Relaxed structures: Pnma SnSe(100) on Pn-3m Cu2O(110)

4 cells of SnSe(100) on 3 of Cu2O(110), with [010] along [001]; the film is strained by +3.1% and −2.4% in the plane and +0.1% along its normal. The learned potential PET-MAD placed the film on the substrate, for up to three pairs of terminations. DFT then relaxed up to 6 Å on each side of the interface, with the rest of the substrate held and the rest of the film rigid, and the same atoms of each slab alone.

The interface (96 Cu, 48 O, 32 Se and 32 Sn atoms), relaxed in r2SCAN+rVV10:
208
Lattice="4.2398 0 0 0 17.9879 0 0 0 60.48" pbc="T T F"
Cu 1.817 3.002 7.919
Cu 1.817 8.998 7.919
Cu 1.817 14.994 7.919
O 2.245 0.005 8.601
O 0.049 3.002 8.572
O 2.245 6.001 8.601
O 0.049 8.998 8.572
O 2.245 11.997 8.601
O 0.049 14.994 8.572
Cu 3.363 1.411 8.73
Cu 3.365 4.595 8.734
Cu 3.363 7.407 8.73
Cu 3.365 10.591 8.734
Cu 3.363 13.403 8.73
Cu 3.365 16.587 8.734
Cu 1.143 0.005 10.048
Cu 1.143 6.001 10.048
Cu 1.143 11.997 10.048
Cu 0.923 2.997 10.235
Cu 0.923 8.993 10.235
Cu 0.923 14.989 10.235
O 0.05 0.005 11.548
O 0.05 6.001 11.548
O 0.05 11.997 11.548
Cu 3.24 1.518 11.591
O 2.153 3.004 11.615
Cu 3.244 4.486 11.586
Cu 3.24 7.514 11.591
O 2.153 9 11.615
Cu 3.244 10.482 11.586
Cu 3.24 13.51 11.591
O 2.153 14.996 11.615
Cu 3.244 16.478 11.586
Cu 1.06 0 13.07
Cu 1.06 2.998 13.07
Cu 1.06 5.996 13.07
Cu 1.06 8.994 13.07
Cu 1.06 11.992 13.07
Cu 1.06 14.99 13.07
O 2.12 0 14.569
Cu 3.18 1.499 14.569
O 0 2.998 14.569
Cu 3.18 4.497 14.569
O 2.12 5.996 14.569
Cu 3.18 7.495 14.569
O 0 8.994 14.569
Cu 3.18 10.493 14.569
O 2.12 11.992 14.569
Cu 3.18 13.491 14.569
O 0 14.99 14.569
Cu 3.18 16.489 14.569
Cu 1.06 0 16.068
Cu 1.06 2.998 16.068
Cu 1.06 5.996 16.068
Cu 1.06 8.994 16.068
Cu 1.06 11.992 16.068
Cu 1.06 14.99 16.068
O 0 0 17.567
Cu 3.18 1.499 17.567
O 2.12 2.998 17.567
Cu 3.18 4.497 17.567
O 0 5.996 17.567
Cu 3.18 7.495 17.567
O 2.12 8.994 17.567
Cu 3.18 10.493 17.567
O 0 11.992 17.567
Cu 3.18 13.491 17.567
O 2.12 14.99 17.567
Cu 3.18 16.489 17.567
Cu 1.06 0 19.066
Cu 1.06 2.998 19.066
Cu 1.06 5.996 19.066
Cu 1.06 8.994 19.066
Cu 1.06 11.992 19.066
Cu 1.06 14.99 19.066
O 2.12 0 20.565
Cu 3.18 1.499 20.565
O 0 2.998 20.565
Cu 3.18 4.497 20.565
O 2.12 5.996 20.565
Cu 3.18 7.495 20.565
O 0 8.994 20.565
Cu 3.18 10.493 20.565
O 2.12 11.992 20.565
Cu 3.18 13.491 20.565
O 0 14.99 20.565
Cu 3.18 16.489 20.565
Cu 1.06 0 22.064
Cu 1.06 2.998 22.064
Cu 1.06 5.996 22.064
Cu 1.06 8.994 22.064
Cu 1.06 11.992 22.064
Cu 1.06 14.99 22.064
O 0 0 23.563
Cu 3.18 1.499 23.563
O 2.12 2.998 23.563
Cu 3.18 4.497 23.563
O 0 5.996 23.563
Cu 3.18 7.495 23.563
O 2.12 8.994 23.563
Cu 3.18 10.493 23.563
O 0 11.992 23.563
Cu 3.18 13.491 23.563
O 2.12 14.99 23.563
Cu 3.18 16.489 23.563
Cu 1.06 0 25.062
Cu 1.06 2.998 25.062
Cu 1.06 5.996 25.062
Cu 1.06 8.994 25.062
Cu 1.06 11.992 25.062
Cu 1.06 14.99 25.062
O 2.132 0.019 26.548
O 2.192 5.924 26.496
Cu 3.179 7.469 26.48
O 4.164 9.017 26.49
Cu 3.114 10.515 26.502
Cu 3.177 16.497 26.54
Cu 3.233 1.497 26.584
O 0.111 2.958 26.629
Cu 3.28 4.447 26.566
O 2.09 12.034 26.569
Cu 3.157 13.525 26.559
O 0.005 15.002 26.564
Cu 1.109 5.987 27.976
Cu 0.927 8.96 28.023
Cu 0.891 11.941 27.958
Cu 0.946 17.954 27.954
Cu 1.206 3.051 28.119
Cu 0.92 14.925 28.16
Cu 3.119 7.535 29.279
Cu 3.068 1.506 29.441
Cu 2.837 10.377 29.412
O 3.945 11.866 29.355
Cu 2.914 13.397 29.444
Cu 2.906 16.379 29.419
O 3.995 17.882 29.354
Cu 3.277 4.568 29.467
O 0.067 6.126 29.474
O 2.222 3.096 29.62
O 1.855 8.843 29.58
O 1.853 14.882 29.745
Cu 1.044 17.709 30.721
Cu 1.134 7.051 30.793
Cu 0.979 11.848 30.756
Sn 0.539 14.727 31.657
Sn 4.17 9.79 32.195
Sn 3.828 1.34 32.32
Sn 3.901 5.275 32.301
Se 2.296 12.637 32.42
Se 2.246 17.004 32.512
Se 1.812 3.415 32.744
Se 2.054 7.966 32.681
Se 4.111 14.686 34.829
Se 4.074 10.264 34.869
Se 4.037 1.207 35.071
Se 4.036 5.699 35.06
Sn 1.896 12.116 35.116
Sn 1.951 16.383 35.332
Sn 1.891 2.984 35.469
Sn 1.903 7.451 35.475
Sn 4.057 4.089 37.982
Sn 4.057 8.586 37.982
Sn 4.057 13.083 37.982
Sn 4.057 17.58 37.982
Se 1.933 1.37 38.312
Se 1.933 5.867 38.312
Se 1.933 10.364 38.312
Se 1.933 14.861 38.312
Se 4.052 3.618 40.703
Se 4.052 8.115 40.703
Se 4.052 12.612 40.703
Se 4.052 17.109 40.703
Sn 1.933 1.837 41.032
Sn 1.933 6.334 41.032
Sn 1.933 10.831 41.032
Sn 1.933 15.328 41.032
Sn 4.045 0.766 43.733
Sn 4.045 5.263 43.733
Sn 4.045 9.759 43.733
Sn 4.045 14.257 43.733
Se 1.93 3.487 44.066
Se 1.93 7.984 44.066
Se 1.93 12.481 44.066
Se 1.93 16.978 44.066
Se 4.05 1.239 46.453
Se 4.05 5.736 46.453
Se 4.05 10.233 46.453
Se 4.05 14.73 46.453
Sn 1.93 3.017 46.785
Sn 1.93 7.514 46.785
Sn 1.93 12.011 46.785
Sn 1.93 16.508 46.785
Sn 4.046 4.03 49.572
Sn 4.046 8.527 49.572
Sn 4.046 13.024 49.572
Sn 4.046 17.521 49.572
Se 1.925 1.354 49.845
Se 1.925 5.851 49.845
Se 1.925 10.348 49.845
Se 1.925 14.845 49.845
Se 4.051 3.599 52.268
Se 4.051 8.096 52.268
Se 4.051 12.593 52.268
Se 4.051 17.09 52.268
Sn 1.928 1.755 52.541
Sn 1.928 6.252 52.541
Sn 1.928 10.749 52.541
Sn 1.928 15.246 52.541

The strained slab of Pnma SnSe(100) alone (32 Se and 32 Sn atoms), relaxed in r2SCAN+rVV10:
64
Lattice="4.2398 0 0 0 17.9879 0 0 0 33.6" pbc="T T F"
Sn 4.086 0.863 6.679
Sn 4.086 5.36 6.679
Sn 4.086 9.857 6.679
Sn 4.086 14.354 6.679
Se 1.966 3.523 6.943
Se 1.966 8.02 6.943
Se 1.966 12.517 6.944
Se 1.966 17.014 6.943
Se 4.087 1.278 9.352
Se 4.086 5.775 9.352
Se 4.086 10.272 9.352
Se 4.086 14.769 9.352
Sn 1.967 3.107 9.638
Sn 1.966 7.604 9.638
Sn 1.966 12.101 9.638
Sn 1.966 16.598 9.638
Sn 4.105 4.091 12.398
Sn 4.105 8.588 12.398
Sn 4.105 13.085 12.398
Sn 4.105 17.582 12.398
Se 1.981 1.372 12.728
Se 1.981 5.869 12.728
Se 1.981 10.366 12.728
Se 1.981 14.863 12.728
Se 4.1 3.62 15.12
Se 4.1 8.117 15.12
Se 4.1 12.614 15.12
Se 4.1 17.111 15.12
Sn 1.981 1.839 15.449
Sn 1.981 6.336 15.449
Sn 1.981 10.833 15.449
Sn 1.981 15.33 15.449
Sn 4.094 0.768 18.15
Sn 4.094 5.264 18.15
Sn 4.094 9.761 18.15
Sn 4.094 14.258 18.15
Se 1.978 3.489 18.482
Se 1.978 7.986 18.482
Se 1.978 12.483 18.482
Se 1.978 16.98 18.482
Se 4.098 1.241 20.87
Se 4.098 5.738 20.87
Se 4.098 10.235 20.87
Se 4.098 14.732 20.87
Sn 1.978 3.019 21.202
Sn 1.978 7.516 21.202
Sn 1.978 12.013 21.202
Sn 1.978 16.51 21.202
Sn 4.095 4.032 23.988
Sn 4.095 8.529 23.988
Sn 4.095 13.026 23.988
Sn 4.095 17.523 23.988
Se 1.973 1.356 24.262
Se 1.973 5.853 24.262
Se 1.973 10.35 24.262
Se 1.973 14.847 24.262
Se 4.099 3.601 26.685
Se 4.099 8.098 26.685
Se 4.099 12.595 26.685
Se 4.099 17.092 26.685
Sn 1.976 1.757 26.957
Sn 1.976 6.254 26.957
Sn 1.976 10.751 26.957
Sn 1.976 15.248 26.957
